Relaxed surfaces of Cs2GeSnCl6 (Fm-3m)

Miller indices refer to the conventional cell with roughly a = 10.8 Å. A slab's termination, or an adsorbate's site, needn't be the most stable one. Unless it was free, the lattice is the bulk crystal's, which may come from another functional.

A (111) slab (12 Cl, 4 Cs, 2 Ge and 2 Sn atoms), relaxed in r2SCAN with the first 10 atoms held:
20
Lattice="7.6596 0 0 -3.8298 6.6334 0 0 0 27.3663" pbc="T T F"
Sn 3.83 2.211 11.317
Cs 0 0 12.881
Cl -1.864 3.346 12.922
Cl 1.864 3.346 12.922
Cl 0 6.574 12.922
Ge 0 4.422 14.444
Cs 3.83 2.211 16.008
Cl 0 2.27 15.966
Cl -1.864 5.498 15.966
Cl 1.864 5.498 15.966
Ge 0 0 8.124
Cl 1.71 0.987 9.364
Cl 5.95 0.987 9.364
Cl 3.83 4.659 9.364
Cs 0 4.422 10.197
Sn 0 0 17.94
Cs 0 4.422 19.085
Cl 1.889 1.091 19.165
Cl 5.77 1.091 19.165
Cl 3.83 4.452 19.165

A (311) slab (24 Cl, 8 Cs, 4 Ge and 4 Sn atoms), relaxed in r2SCAN with the first 14 atoms held:
40
Lattice="7.6596 0 0 -3.8298 12.702 0 0 0 29.4442" pbc="T T F"
Cl 0 5.804 13.045
Cs 3.83 5.774 13.111
Cl -1.864 12.171 13.133
Cl 1.864 12.171 13.133
Ge 3.83 1.155 13.927
Cl 1.966 2.841 14.722
Cl 5.694 2.841 14.722
Cs 0 9.238 14.744
Cl 3.83 9.207 14.809
Sn 0 4.619 15.56
Cl 3.83 0.031 16.312
Cs 0 0 16.377
Cl 1.966 6.397 16.399
Cl 5.694 6.397 16.399
Cl 0.388 8.225 8.241
Cl 5.812 1.312 8.626
Cs 4.181 8.034 8.614
Sn 4.024 3.016 8.854
Cl 5.629 4.784 9.564
Cl 2.03 5.388 9.694
Cl -3.346 11.347 9.727
Cs 0.191 11.332 10.122
Ge 0.318 6.931 10.263
Cl 3.634 2.305 11.317
Cl 1.886 8.402 11.355
Cs -0.045 2.302 11.548
Cl -1.801 8.634 11.645
Sn 3.992 10.35 12.263
Ge 4.163 8.084 17.455
Cl -1.707 9.649 17.839
Cs 3.84 3.764 17.977
Cl 1.963 10.19 18.127
Cl -0.268 3.952 18.561
Sn 0.212 11.878 18.845
Cl 5.731 0.96 19.208
Cl 1.751 1.322 19.386
Cs 0.413 7.23 19.438
Cl 4.352 7.006 19.582
Ge 0.393 2.821 20.553
Cl 2.035 4.363 21.021

A (100) slab (18 Cl, 6 Cs, 3 Ge and 3 Sn atoms), relaxed in r2SCAN with the first 10 atoms held:
30
Lattice="7.6596 0 0 0 7.6596 0 0 0 29.9926" pbc="T T F"
Cl 3.83 3.83 13.606
Cs 3.83 0 13.678
Cs 0 3.83 13.678
Cl 0 0 13.751
Ge 0 0 16.386
Cl 1.864 1.864 16.386
Cl 5.796 1.864 16.386
Sn 3.83 3.83 16.386
Cl 1.864 5.796 16.386
Cl 5.796 5.796 16.386
Cl 0 0 8.152
Cl 3.83 3.83 8.281
Cs 3.83 0 8.575
Cs 0 3.83 8.575
Ge 3.83 3.83 10.802
Sn 0 0 10.865
Cl 1.965 1.965 10.863
Cl 5.695 1.965 10.863
Cl 1.965 5.695 10.863
Cl 5.695 5.695 10.863
Cl 0 0 19.141
Cs 3.83 0 19.199
Cs 0 3.83 19.199
Cl 3.83 3.83 19.218
Cl 1.96 1.96 21.493
Cl 5.7 1.96 21.493
Cl 1.96 5.7 21.493
Cl 5.7 5.7 21.493
Ge 3.83 3.83 21.626
Sn 0 0 21.766

A (211) slab (30 Cl, 10 Cs, 5 Ge and 5 Sn atoms), relaxed in r2SCAN with the first 14 atoms held:
50
Lattice="7.6596 0 0 0 18.762 0 0 0 27.4947" pbc="T T F"
Cl 1.864 7.776 12.612
Cl 5.796 7.776 12.612
Cl 1.966 17.24 12.671
Cl 5.694 17.24 12.671
Ge 3.83 0 13.747
Cl 0 4.732 13.688
Cs 3.83 4.691 13.747
Sn 3.83 9.381 13.747
Cs 3.83 14.072 13.747
Cl 0 14.03 13.806
Cl 1.966 1.522 14.823
Cl 5.694 1.522 14.823
Cl 1.864 10.986 14.882
Cl 5.796 10.986 14.882
Cl 5.784 10.538 8.54
Cl 5.8 1.084 8.584
Sn 4.032 2.71 9.166
Ge 4.187 12.045 9.186
Cl 0.56 7.849 9.429
Cl 0.685 17.34 9.386
Cs 4.161 7.564 9.573
Cs 4.13 16.915 9.592
Cl 5.69 13.575 10.048
Cl 5.683 4.33 10.093
Cl 2.115 4.859 10.582
Cl 2.196 14.114 10.618
Ge 0.338 6.316 11.262
Cl 3.777 10.912 11.33
Sn 0.268 15.651 11.328
Cl 3.722 1.559 11.5
Cs 7.641 1.625 11.685
Cs 0.012 10.998 11.696
Cs 0.012 7.764 15.798
Cs 7.641 17.137 15.81
Cl 3.722 17.203 15.995
Sn 0.268 3.111 16.167
Cl 3.777 7.85 16.165
Ge 0.338 12.446 16.233
Cl 2.196 4.648 16.877
Cl 2.115 13.903 16.912
Cl 5.69 5.188 17.447
Cl 5.683 14.432 17.402
Cs 4.13 1.847 17.903
Cs 4.161 11.198 17.922
Cl 0.685 1.422 18.109
Cl 0.56 10.913 18.066
Ge 4.187 6.717 18.308
Sn 4.032 16.052 18.329
Cl 5.8 17.678 18.911
Cl 5.784 8.224 18.954
